Relaxed structures from a DFT study of HCOO adsorbed on Ru(0001)

They can include metastable forms and reference structures, such as a clean host or a free molecule. Learned potentials proposed many of the starting structures, and made any amorphous part.

A slab (CHO2Ru64), relaxed in rev-vdW-DF2 with the first 32 atoms held:
68
Lattice="10.8425 0 0 -5.4212 9.3898 0 0 0 22.5" pbc="T T F"
Ru 0 1.565 6
Ru 2.711 1.565 6
Ru 5.421 1.565 6
Ru 8.132 1.565 6
Ru -1.355 3.912 6
Ru 1.355 3.912 6
Ru 4.066 3.912 6
Ru 6.777 3.912 6
Ru -2.711 6.26 6
Ru 0 6.26 6
Ru 2.711 6.26 6
Ru 5.421 6.26 6
Ru -4.066 8.607 6
Ru -1.355 8.607 6
Ru 1.355 8.607 6
Ru 4.066 8.607 6
Ru 1.355 0.783 8.138
Ru 4.066 0.783 8.138
Ru 6.777 0.783 8.138
Ru 9.487 0.783 8.138
Ru 0 3.13 8.138
Ru 2.711 3.13 8.138
Ru 5.421 3.13 8.138
Ru 8.132 3.13 8.138
Ru -1.355 5.477 8.138
Ru 1.355 5.477 8.138
Ru 4.066 5.477 8.138
Ru 6.777 5.477 8.138
Ru -2.711 7.825 8.138
Ru 0 7.825 8.138
Ru 2.711 7.825 8.138
Ru 5.421 7.825 8.138
Ru 0.009 1.562 10.279
Ru 2.716 1.558 10.27
Ru 5.425 1.559 10.271
Ru 8.139 1.56 10.267
Ru -1.349 3.912 10.269
Ru 1.357 3.91 10.27
Ru 4.075 3.908 10.271
Ru 6.784 3.905 10.27
Ru -2.701 6.257 10.276
Ru 0.008 6.255 10.265
Ru 2.714 6.254 10.271
Ru 5.427 6.258 10.269
Ru -4.057 8.6 10.269
Ru -1.349 8.604 10.265
Ru 1.36 8.602 10.268
Ru 4.074 8.603 10.266
Ru 4.088 0.783 12.328
Ru 6.777 0.778 12.332
Ru 9.448 0.754 12.316
Ru 5.425 3.125 12.332
Ru 8.117 3.13 12.323
Ru 2.759 3.158 12.315
Ru -1.362 5.496 12.328
Ru 1.371 5.492 12.33
Ru 4.068 5.476 12.331
Ru 6.78 5.475 12.329
Ru -2.695 7.804 12.327
Ru 0 7.823 12.335
Ru 2.712 7.823 12.332
Ru 5.417 7.803 12.324
Ru 1.355 0.779 12.367
Ru -0.001 3.124 12.367
O 1.241 0.964 14.463
O 0.121 2.94 14.463
C 0.687 1.955 15.026
H 0.696 1.961 16.131

A slab (CHO2Ru64), relaxed in rev-vdW-DF2 with the first 32 atoms held:
68
Lattice="10.8425 0 0 -5.4212 9.3898 0 0 0 22.5" pbc="T T F"
Ru 0 1.565 6
Ru 2.711 1.565 6
Ru 5.421 1.565 6
Ru 8.132 1.565 6
Ru -1.355 3.912 6
Ru 1.355 3.912 6
Ru 4.066 3.912 6
Ru 6.777 3.912 6
Ru -2.711 6.26 6
Ru 0 6.26 6
Ru 2.711 6.26 6
Ru 5.421 6.26 6
Ru -4.066 8.607 6
Ru -1.355 8.607 6
Ru 1.355 8.607 6
Ru 4.066 8.607 6
Ru 1.355 0.783 8.138
Ru 4.066 0.783 8.138
Ru 6.777 0.783 8.138
Ru 9.487 0.783 8.138
Ru 0 3.13 8.138
Ru 2.711 3.13 8.138
Ru 5.421 3.13 8.138
Ru 8.132 3.13 8.138
Ru -1.355 5.477 8.138
Ru 1.355 5.477 8.138
Ru 4.066 5.477 8.138
Ru 6.777 5.477 8.138
Ru -2.711 7.825 8.138
Ru 0 7.825 8.138
Ru 2.711 7.825 8.138
Ru 5.421 7.825 8.138
Ru 0.008 1.56 10.265
Ru 2.714 1.559 10.271
Ru 5.427 1.563 10.268
Ru 8.141 1.562 10.276
Ru -1.349 3.909 10.266
Ru 1.36 3.907 10.268
Ru 4.074 3.908 10.267
Ru 6.785 3.905 10.27
Ru -2.706 6.253 10.27
Ru 0.003 6.253 10.271
Ru 2.718 6.255 10.267
Ru 5.43 6.257 10.279
Ru -4.064 8.605 10.271
Ru -1.347 8.603 10.271
Ru 1.363 8.6 10.271
Ru 4.071 8.607 10.269
Ru 1.371 0.797 12.33
Ru 4.068 0.782 12.331
Ru 6.78 0.78 12.329
Ru 9.48 0.802 12.328
Ru 0 3.128 12.336
Ru 2.712 3.128 12.332
Ru 5.417 3.108 12.325
Ru 8.148 3.11 12.327
Ru 4.027 5.449 12.316
Ru -1.334 5.478 12.328
Ru 1.355 5.473 12.333
Ru 0.004 7.82 12.332
Ru 2.696 7.825 12.324
Ru -2.663 7.852 12.315
Ru 6.776 5.473 12.366
Ru 5.42 7.819 12.367
O 6.658 5.658 14.462
O 5.54 7.634 14.463
C 6.106 6.65 15.025
H 6.117 6.655 16.13
